Relaxed structures from a DFT study of these cases:
- the etch reaction 1/2 Cu2O(s) + Hacac(g) → Cu(acac)(g) + 0.5 H2O(g) of bulk Cu2O (Pn-3m)
- the vacancy left by removing a top Cu atom (originally bonded to 1 O) and putting 1 H in its place on bare Cu2O(111)
- the reaction Cu* + Hacac(g) → Cu vacancy holding 1 H + Cu(acac)(g) at a top Cu atom (originally bonded to 1 O) on bare Cu2O(111)
- the reaction Cu(acac)* + H* (on O) → Cu vacancy holding 1 H + Cu(acac)(g) at a top Cu atom (originally bonded to 1 O) on bare Cu2O(111)
- the reaction Cu* + Hacac(g) → Cu(acac)* + H* (on O) at a top Cu atom (originally bonded to 1 O) on bare Cu2O(111)
- a top Cu atom (originally bonded to 1 O) carrying 1 acac (the surface has 1 H on its O atoms) on bare Cu2O(111)

They can include metastable forms and reference structures, such as a clean host or a free molecule. Learned potentials proposed many of the starting structures, and made any amorphous part.

A slab (C5Cu64H8O34), relaxed in r2SCAN+rVV10 with the first 48 atoms held:
111
Lattice="11.9648 0 0 -5.9824 10.3618 0 0 0 27.5" pbc="T T F"
O 3.5 1.739 6
O 9.482 1.739 6
O 0.509 6.92 6
O 6.491 6.92 6
Cu -1.04 2.603 6.627
Cu 4.942 2.603 6.627
Cu -4.031 7.784 6.627
Cu 1.951 7.784 6.627
Cu 3.378 0.077 6.687
Cu 9.361 0.077 6.687
Cu 2.124 2.662 6.716
Cu 8.107 2.662 6.716
Cu 0.387 5.258 6.687
Cu 6.369 5.258 6.687
Cu -0.867 7.843 6.716
Cu 5.116 7.843 6.716
O 0.505 3.472 7.111
O 6.487 3.472 7.111
O -2.486 8.653 7.111
O 3.496 8.653 7.111
Cu -2.011 4.684 7.224
Cu 3.971 4.684 7.224
Cu -5.002 9.865 7.224
Cu 0.98 9.865 7.224
O -0.15 0.395 8.472
O 5.833 0.395 8.472
O -3.141 5.576 8.472
O 2.841 5.576 8.472
Cu 0.05 3.676 8.914
Cu 6.032 3.676 8.914
Cu -2.941 8.857 8.914
Cu 3.041 8.857 8.914
Cu 1.334 1.229 9.211
Cu 4.325 1.218 9.158
Cu 7.316 1.229 9.211
Cu 10.307 1.218 9.158
Cu -1.658 6.41 9.211
Cu 1.334 6.399 9.158
Cu 4.325 6.41 9.211
Cu 7.316 6.399 9.158
Cu 2.772 3.872 9.252
Cu 8.754 3.872 9.252
Cu -0.219 9.053 9.252
Cu 5.763 9.053 9.252
O 2.842 2.11 9.836
O 8.824 2.11 9.836
O -0.149 7.291 9.836
O 5.833 7.291 9.836
O 5.595 4.012 10.695
O -3.243 8.996 10.75
O 2.648 8.984 10.731
O -0.182 3.828 10.751
Cu 4.24 9.835 11.207
Cu 7.231 4.698 11.255
Cu -1.746 9.961 11.296
Cu -0.187 2.089 11.377
Cu 5.63 2.3 11.396
Cu -1.698 4.653 11.409
Cu -3.189 7.248 11.37
Cu 1.207 9.962 11.368
Cu 4.126 4.829 11.505
Cu 2.618 7.317 11.546
Cu -4.739 9.846 11.456
Cu 8.484 2.193 11.649
Cu 1.26 4.705 11.559
Cu 2.828 2.02 11.667
Cu -0.285 7.207 11.666
Cu 5.579 7.487 11.655
O 11.685 0.371 12.023
O 5.715 0.551 11.966
O 8.758 5.502 12.011
O 2.669 5.643 12.336
Cu 10.353 0.575 13.356
Cu 7.507 5.976 13.354
O 5.219 7.857 13.438
O 2.799 1.921 13.505
O 8.074 2.403 13.455
Cu 1.172 2.863 13.511
O -0.459 7.086 13.503
Cu -0.376 5.237 13.602
Cu -0.74 10.091 13.607
Cu 2.777 0.123 13.878
Cu 9.774 2.909 13.867
Cu 4.085 3.195 13.855
Cu 6.695 3.55 13.879
Cu -1.99 8.016 13.929
Cu 6.948 8.318 13.868
Cu 8.066 0.644 14.018
Cu 5.255 6.077 13.996
Cu 0.854 8.282 13.985
Cu 3.628 8.677 13.967
Cu 2.176 5.196 14.127
O -0.496 3.461 14.333
O 5.258 4.37 14.583
O -3.45 8.839 14.582
O 2.106 9.352 14.711
O 3.329 6.607 15.188
H -0.207 3.609 15.253
O 1.401 4.569 15.776
C 3.398 6.679 16.46
H 5.345 7.528 16.591
H 4.025 8.688 16.694
C 1.711 4.915 16.973
C 4.35 7.694 17.017
C 2.642 5.886 17.335
H 1.127 3.102 17.919
H -0.111 4.354 17.921
C 0.961 4.174 18.041
H 4.411 7.667 18.103
H 2.79 6.048 18.393
H 1.258 4.472 19.044

A slab (C5Cu64H8O34), relaxed in r2SCAN+rVV10 with the first 48 atoms held:
111
Lattice="11.9648 0 0 -5.9824 10.3618 0 0 0 27.5" pbc="T T F"
O 3.5 1.739 6
O 9.482 1.739 6
O 0.509 6.92 6
O 6.491 6.92 6
Cu -1.04 2.603 6.627
Cu 4.942 2.603 6.627
Cu -4.031 7.784 6.627
Cu 1.951 7.784 6.627
Cu 3.378 0.077 6.687
Cu 9.361 0.077 6.687
Cu 2.124 2.662 6.716
Cu 8.107 2.662 6.716
Cu 0.387 5.258 6.687
Cu 6.369 5.258 6.687
Cu -0.867 7.843 6.716
Cu 5.116 7.843 6.716
O 0.505 3.472 7.111
O 6.487 3.472 7.111
O -2.486 8.653 7.111
O 3.496 8.653 7.111
Cu -2.011 4.684 7.224
Cu 3.971 4.684 7.224
Cu -5.002 9.865 7.224
Cu 0.98 9.865 7.224
O -0.15 0.395 8.472
O 5.833 0.395 8.472
O -3.141 5.576 8.472
O 2.841 5.576 8.472
Cu 0.05 3.676 8.914
Cu 6.032 3.676 8.914
Cu -2.941 8.857 8.914
Cu 3.041 8.857 8.914
Cu 1.334 1.229 9.211
Cu 4.325 1.218 9.158
Cu 7.316 1.229 9.211
Cu 10.307 1.218 9.158
Cu -1.658 6.41 9.211
Cu 1.334 6.399 9.158
Cu 4.325 6.41 9.211
Cu 7.316 6.399 9.158
Cu 2.772 3.872 9.252
Cu 8.754 3.872 9.252
Cu -0.219 9.053 9.252
Cu 5.763 9.053 9.252
O 2.842 2.11 9.836
O 8.824 2.11 9.836
O -0.149 7.291 9.836
O 5.833 7.291 9.836
O -0.184 3.797 10.75
O 5.594 4.011 10.7
O 2.607 9.046 10.719
O -3.172 8.969 10.756
Cu 7.214 4.704 11.283
Cu 4.201 9.841 11.253
Cu -1.714 9.983 11.307
Cu -0.15 2.047 11.364
Cu -1.687 4.623 11.448
Cu -3.138 7.221 11.363
Cu -4.68 9.814 11.418
Cu 1.18 10.027 11.39
Cu 5.58 2.336 11.477
Cu 1.252 4.715 11.5
Cu 4.121 4.83 11.473
Cu 2.617 7.375 11.517
Cu 8.554 2.235 11.65
Cu 2.704 1.947 11.66
Cu -0.264 7.125 11.666
Cu 5.626 7.501 11.659
O 11.721 0.29 11.949
O 5.696 0.597 12.048
O 8.749 5.483 12.015
O 2.67 5.677 12.243
Cu 10.558 0.737 13.387
O 8.171 2.491 13.449
Cu 7.552 6.044 13.353
O 5.301 7.924 13.439
O 2.66 1.795 13.494
O -0.364 6.971 13.508
Cu 4.028 3.065 13.625
Cu -0.745 9.984 13.608
Cu 1.004 2.618 13.792
Cu 6.736 3.574 13.779
Cu -0.329 5.148 13.813
Cu 2.771 0.012 13.906
Cu 8.169 0.706 13.929
Cu 9.887 2.987 13.874
Cu 0.92 8.234 13.908
Cu 7.022 8.304 13.938
Cu 3.694 8.776 13.866
Cu 2.358 5.065 13.99
Cu 5.261 6.167 14.037
Cu -1.898 7.888 13.966
O -0.466 3.459 14.456
O 5.195 4.33 14.539
O -3.344 8.724 14.639
O 2.128 9.393 14.572
O 3.434 6.607 15.159
H 5.102 4.238 15.496
O 2.237 4.071 15.593
C 3.34 6.693 16.436
H 4.857 8.161 16.713
H 3.215 8.788 16.697
C 2.264 4.469 16.803
C 3.837 7.963 17.058
C 2.797 5.69 17.247
H 0.612 3.37 17.527
H 2.144 2.535 17.683
C 1.663 3.51 17.788
H 3.82 7.935 18.146
H 2.753 5.885 18.31
H 1.746 3.852 18.817

A slab (C5Cu64H8O34), relaxed in r2SCAN+rVV10 with the first 48 atoms held:
111
Lattice="11.9648 0 0 -5.9824 10.3618 0 0 0 27.5" pbc="T T F"
O 3.5 1.739 6
O 9.482 1.739 6
O 0.509 6.92 6
O 6.491 6.92 6
Cu -1.04 2.603 6.627
Cu 4.942 2.603 6.627
Cu -4.031 7.784 6.627
Cu 1.951 7.784 6.627
Cu 3.378 0.077 6.687
Cu 9.361 0.077 6.687
Cu 2.124 2.662 6.716
Cu 8.107 2.662 6.716
Cu 0.387 5.258 6.687
Cu 6.369 5.258 6.687
Cu -0.867 7.843 6.716
Cu 5.116 7.843 6.716
O 0.505 3.472 7.111
O 6.487 3.472 7.111
O -2.486 8.653 7.111
O 3.496 8.653 7.111
Cu -2.011 4.684 7.224
Cu 3.971 4.684 7.224
Cu -5.002 9.865 7.224
Cu 0.98 9.865 7.224
O -0.15 0.395 8.472
O 5.833 0.395 8.472
O -3.141 5.576 8.472
O 2.841 5.576 8.472
Cu 0.05 3.676 8.914
Cu 6.032 3.676 8.914
Cu -2.941 8.857 8.914
Cu 3.041 8.857 8.914
Cu 1.334 1.229 9.211
Cu 4.325 1.218 9.158
Cu 7.316 1.229 9.211
Cu 10.307 1.218 9.158
Cu -1.658 6.41 9.211
Cu 1.334 6.399 9.158
Cu 4.325 6.41 9.211
Cu 7.316 6.399 9.158
Cu 2.772 3.872 9.252
Cu 8.754 3.872 9.252
Cu -0.219 9.053 9.252
Cu 5.763 9.053 9.252
O 2.842 2.11 9.836
O 8.824 2.11 9.836
O -0.149 7.291 9.836
O 5.833 7.291 9.836
O -0.183 3.799 10.75
O 5.591 4.012 10.699
O 2.606 9.042 10.719
O -3.169 8.974 10.756
Cu 4.201 9.839 11.249
Cu 7.213 4.704 11.279
Cu -1.712 9.987 11.309
Cu -0.15 2.047 11.36
Cu -1.687 4.624 11.447
Cu -3.135 7.224 11.359
Cu -4.678 9.814 11.422
Cu 1.179 10.026 11.389
Cu 5.58 2.338 11.476
Cu 1.252 4.715 11.504
Cu 4.118 4.83 11.477
Cu 2.616 7.372 11.519
Cu 2.706 1.951 11.66
Cu 8.555 2.236 11.65
Cu -0.264 7.128 11.666
Cu 5.627 7.503 11.659
O 11.72 0.29 11.946
O 5.699 0.6 12.05
O 8.748 5.485 12.01
O 2.668 5.677 12.25
Cu 7.548 6.051 13.344
Cu 10.55 0.74 13.378
O 8.166 2.495 13.449
O 5.301 7.93 13.438
O 2.661 1.801 13.494
O -0.365 6.977 13.508
Cu 4.026 3.072 13.633
Cu -0.747 9.989 13.61
Cu 1.005 2.625 13.785
Cu 6.734 3.582 13.777
Cu -0.329 5.153 13.809
Cu 2.77 0.018 13.905
Cu 8.165 0.711 13.93
Cu 9.885 2.991 13.868
Cu 0.919 8.238 13.909
Cu 7.022 8.312 13.935
Cu 3.692 8.78 13.867
Cu 2.35 5.072 14.002
Cu 5.258 6.171 14.028
Cu -1.898 7.892 13.967
O -0.467 3.462 14.448
O 5.193 4.338 14.539
O -3.344 8.73 14.638
O 2.126 9.398 14.572
O 3.426 6.619 15.16
H 5.104 4.25 15.497
O 2.242 4.075 15.605
C 3.336 6.706 16.436
H 4.823 8.21 16.693
H 3.167 8.798 16.7
C 2.299 4.465 16.817
C 3.813 7.987 17.052
C 2.82 5.693 17.254
H 0.706 3.288 17.562
H 2.283 2.539 17.715
C 1.751 3.488 17.814
H 3.81 7.958 18.14
H 2.793 5.885 18.318
H 1.825 3.843 18.84

A slab (C5Cu64H8O34), relaxed in r2SCAN+rVV10 with the first 48 atoms held:
111
Lattice="11.9648 0 0 -5.9824 10.3618 0 0 0 27.5" pbc="T T F"
O 3.5 1.739 6
O 9.482 1.739 6
O 0.509 6.92 6
O 6.491 6.92 6
Cu -1.04 2.603 6.627
Cu 4.942 2.603 6.627
Cu -4.031 7.784 6.627
Cu 1.951 7.784 6.627
Cu 3.378 0.077 6.687
Cu 9.361 0.077 6.687
Cu 2.124 2.662 6.716
Cu 8.107 2.662 6.716
Cu 0.387 5.258 6.687
Cu 6.369 5.258 6.687
Cu -0.867 7.843 6.716
Cu 5.116 7.843 6.716
O 0.505 3.472 7.111
O 6.487 3.472 7.111
O -2.486 8.653 7.111
O 3.496 8.653 7.111
Cu -2.011 4.684 7.224
Cu 3.971 4.684 7.224
Cu -5.002 9.865 7.224
Cu 0.98 9.865 7.224
O -0.15 0.395 8.472
O 5.833 0.395 8.472
O -3.141 5.576 8.472
O 2.841 5.576 8.472
Cu 0.05 3.676 8.914
Cu 6.032 3.676 8.914
Cu -2.941 8.857 8.914
Cu 3.041 8.857 8.914
Cu 1.334 1.229 9.211
Cu 4.325 1.218 9.158
Cu 7.316 1.229 9.211
Cu 10.307 1.218 9.158
Cu -1.658 6.41 9.211
Cu 1.334 6.399 9.158
Cu 4.325 6.41 9.211
Cu 7.316 6.399 9.158
Cu 2.772 3.872 9.252
Cu 8.754 3.872 9.252
Cu -0.219 9.053 9.252
Cu 5.763 9.053 9.252
O 2.842 2.11 9.836
O 8.824 2.11 9.836
O -0.149 7.291 9.836
O 5.833 7.291 9.836
O 5.592 4.011 10.706
O 2.62 9.022 10.726
O -0.152 3.771 10.757
O -3.177 8.956 10.755
Cu 7.191 4.704 11.331
Cu -3.131 7.193 11.328
Cu 4.205 9.839 11.265
Cu -1.71 9.975 11.284
Cu -0.145 2.027 11.395
Cu 5.625 2.313 11.439
Cu -4.678 9.797 11.422
Cu 1.189 10 11.393
Cu -1.654 4.598 11.453
Cu 1.257 4.708 11.532
Cu 4.111 4.837 11.483
Cu 2.615 7.351 11.535
Cu 2.731 1.92 11.653
Cu 8.66 2.218 11.66
Cu -0.319 7.148 11.659
Cu 5.562 7.479 11.653
O 11.732 0.268 11.978
O 5.708 0.58 12.035
O 8.759 5.446 11.983
O 2.657 5.663 12.294
Cu 7.782 6.128 13.431
Cu 10.63 0.613 13.474
O 2.773 1.771 13.485
O 8.419 2.431 13.484
Cu 4.145 3.054 13.489
O -0.535 6.992 13.478
O 5.224 7.786 13.466
Cu -0.763 9.904 13.558
Cu 1.198 2.684 13.816
Cu 6.971 3.463 13.832
Cu -0.346 5.186 13.818
Cu 10.135 2.949 13.899
Cu 5.339 6.001 13.867
Cu 3.652 8.676 13.882
Cu -3.224 10.358 13.927
Cu 8.264 0.656 13.951
Cu -2.065 7.875 13.979
Cu 0.838 8.169 13.977
Cu 6.918 8.264 13.997
Cu 2.651 5.116 14.11
O 5.402 4.222 14.432
O -0.245 3.514 14.501
O 2.107 9.344 14.556
O -3.471 8.744 14.705
H 5.006 4.143 15.323
O 1.644 6.537 15.292
O 3.187 4.248 15.766
C 1.279 6.366 16.497
H -0.624 7.316 16.528
C 2.593 4.3 16.905
H 0.729 8.383 16.878
C 0.331 7.382 17.063
C 1.694 5.287 17.295
H 2.584 2.241 17.404
C 2.933 3.18 17.842
H 4.018 3.099 17.945
H 0.149 7.243 18.127
H 1.282 5.216 18.292
H 2.485 3.304 18.826
